Relaxed structures: MgIr2O6

One point defect at a time was put into MgIr2O6: Mg vacancy; Ir vacancy. The perfect cell has 36 atoms. Its lattice was held, and the atoms relaxed.

MgIr2O6 (P42/mnm), relaxed in r2SCAN+D3(BJ):
{"group": "P4_2/mnm", "cell": {"a": 4.507, "c": 9.261}, "sites": [["Ir", "4e", 0, 0, 0.3314], ["Mg", "2a", 0, 0, 0], ["O", "4f", 0.1867, 0.8133, 0.5], ["O", "8j", 0.1994, 0.8006, 0.1693]]}

A neutral Mg vacancy in MgIr2O6 (P42/mnm), 36-atom cell, relaxed in r2SCAN:
{"group": "Immm", "cell": {"a": 6.392, "b": 6.392, "c": 18.553}, "sites": [["Ir", "4i", 0, 0, 0.1629], ["Ir", "4i", 0, 0, 0.3329], ["Ir", "4j", 0, 0.5, 0.0826], ["Ir", "4j", 0, 0.5, 0.4159], ["Mg", "2c", 0, 0, 0.5], ["Mg", "4j", 0, 0.5, 0.2488], ["O", "4g", 0, 0.3166, 0], ["O", "4h", 0, 0.3126, 0.5], ["O", "8l", 0, 0.3, 0.3328], ["O", "8l", 0, 0.3024, 0.1637], ["O", "8m", 0.1842, 0, 0.2479], ["O", "8m", 0.1979, 0, 0.4144], ["O", "8m", 0.2106, 0, 0.0901]]}

A neutral Mg vacancy in MgIr2O6 (P42/mnm), 36-atom cell, relaxed in PBEsol:
{"group": "Immm", "cell": {"a": 6.387, "b": 6.387, "c": 18.537}, "sites": [["Ir", "4i", 0, 0, 0.1627], ["Ir", "4i", 0, 0, 0.3329], ["Ir", "4j", 0, 0.5, 0.0828], ["Ir", "4j", 0, 0.5, 0.4157], ["Mg", "2c", 0, 0, 0.5], ["Mg", "4j", 0, 0.5, 0.2488], ["O", "4g", 0, 0.3175, 0], ["O", "4h", 0, 0.3134, 0.5], ["O", "8l", 0, 0.3004, 0.333], ["O", "8l", 0, 0.3022, 0.1635], ["O", "8m", 0.1833, 0, 0.2479], ["O", "8m", 0.1977, 0, 0.4143], ["O", "8m", 0.2097, 0, 0.0898]]}

A neutral Mg vacancy in MgIr2O6 (P42/mnm), 36-atom cell, relaxed in r2SCAN+D3(BJ):
{"group": "Immm", "cell": {"a": 6.375, "b": 6.375, "c": 18.522}, "sites": [["Ir", "4i", 0, 0, 0.1629], ["Ir", "4i", 0, 0, 0.3329], ["Ir", "4j", 0, 0.5, 0.0826], ["Ir", "4j", 0, 0.5, 0.416], ["Mg", "2c", 0, 0, 0.5], ["Mg", "4j", 0, 0.5, 0.2488], ["O", "4g", 0, 0.3158, 0], ["O", "4h", 0, 0.3121, 0.5], ["O", "8l", 0, 0.3003, 0.3327], ["O", "8l", 0, 0.3025, 0.1638], ["O", "8m", 0.1845, 0, 0.2479], ["O", "8m", 0.1978, 0, 0.4145], ["O", "8m", 0.2101, 0, 0.0899]]}

A neutral Ir vacancy in MgIr2O6 (P42/mnm), 36-atom cell, relaxed in r2SCAN:
35
Lattice="-4.52 4.52 0 -4.52 -4.52 0 4.52 0 9.2764" pbc="T T T"
O -3.084 -3.084 0.003
O -1.436 -1.436 0.003
Mg -4.52 0 0.014
Mg 0 0 0.035
O -1.024 1.024 1.401
O -3.496 3.496 1.401
O -3.626 -0.894 1.586
O -5.414 0.894 1.586
Ir -2.26 2.26 1.585
Ir -2.26 -2.26 1.671
O -3.241 -3.241 2.778
O -1.279 -1.279 2.778
O -5.898 -1.378 3.082
Ir -4.52 0 3.076
O -3.142 1.378 3.082
Mg -2.26 -2.26 4.595
O -3.671 -0.849 4.637
O -5.369 0.849 4.637
Mg -2.26 2.26 4.642
O 0.926 -0.926 5.002
O -0.926 0.926 5.002
O -1.376 -1.376 6.196
Ir -4.52 0 6.207
Ir 0 0 6.196
O 1.376 1.376 6.196
O -3.166 1.354 6.253
O -1.354 3.166 6.253
O -0.912 -3.608 7.709
Ir -2.26 -2.26 7.713
O -3.608 -0.912 7.709
O 0.902 -0.902 7.693
O -0.902 0.902 7.693
Ir -2.26 2.26 7.748
O -1.396 -1.396 9.233
O 1.396 1.396 9.233

A neutral Ir vacancy in MgIr2O6 (P42/mnm), 36-atom cell, relaxed in PBEsol:
35
Lattice="-4.5162 4.5162 0 -4.5162 -4.5162 0 4.5162 0 9.2683" pbc="T T T"
O -3.078 -3.078 0.001
O -1.438 -1.438 0.001
Mg -4.516 0 0.014
Mg 0 0 0.04
O -1.016 1.016 1.409
O -3.5 3.5 1.409
O -3.622 -0.894 1.587
O -5.41 0.894 1.587
Ir -2.258 2.258 1.581
Ir -2.258 -2.258 1.662
O -3.24 -3.24 2.78
O -1.276 -1.276 2.78
O -5.891 -1.375 3.075
Ir -4.516 0 3.071
O -3.141 1.375 3.075
Mg -2.258 -2.258 4.58
O -3.673 -0.843 4.635
O -5.359 0.843 4.635
Mg -2.258 2.258 4.634
O 0.925 -0.925 4.993
O -0.925 0.925 4.993
O -1.375 -1.375 6.195
Ir -4.516 0 6.206
Ir 0 0 6.199
O 1.375 1.375 6.195
O -3.163 1.353 6.25
O -1.353 3.163 6.25
O -0.91 -3.606 7.699
Ir -2.258 -2.258 7.705
O -3.606 -0.91 7.699
O 0.901 -0.901 7.684
O -0.901 0.901 7.684
Ir -2.258 2.258 7.735
O -1.398 -1.398 9.226
O 1.398 1.398 9.226

A neutral Ir vacancy in MgIr2O6 (P42/mnm), 36-atom cell, relaxed in r2SCAN+D3(BJ):
35
Lattice="-4.5075 4.5075 0 -4.5075 -4.5075 0 4.5075 0 9.2609" pbc="T T T"
O -3.077 -3.077 0.005
O -1.431 -1.431 0.005
Mg -4.507 0 0.013
Mg 0 0 0.037
O -1.018 1.018 1.403
O -3.489 3.489 1.403
O -3.617 -0.891 1.583
O -5.398 0.891 1.583
Ir -2.254 2.254 1.584
Ir -2.254 -2.254 1.67
O -3.234 -3.234 2.779
O -1.273 -1.273 2.779
O -5.882 -1.375 3.079
Ir -4.507 0 3.071
O -3.133 1.375 3.079
Mg -2.254 -2.254 4.581
O -3.66 -0.848 4.63
O -5.355 0.848 4.63
Mg -2.254 2.254 4.633
O 0.925 -0.925 4.987
O -0.925 0.925 4.987
O -1.373 -1.373 6.181
Ir -4.507 0 6.197
Ir 0 0 6.181
O -3.155 1.352 6.242
O 1.373 1.373 6.181
O -1.352 3.155 6.242
O -0.909 -3.599 7.698
Ir -2.254 -2.254 7.699
O -3.599 -0.909 7.698
O 0.898 -0.898 7.679
O -0.898 0.898 7.679
Ir -2.254 2.254 7.735
O -1.391 -1.391 9.219
O 1.391 1.391 9.219
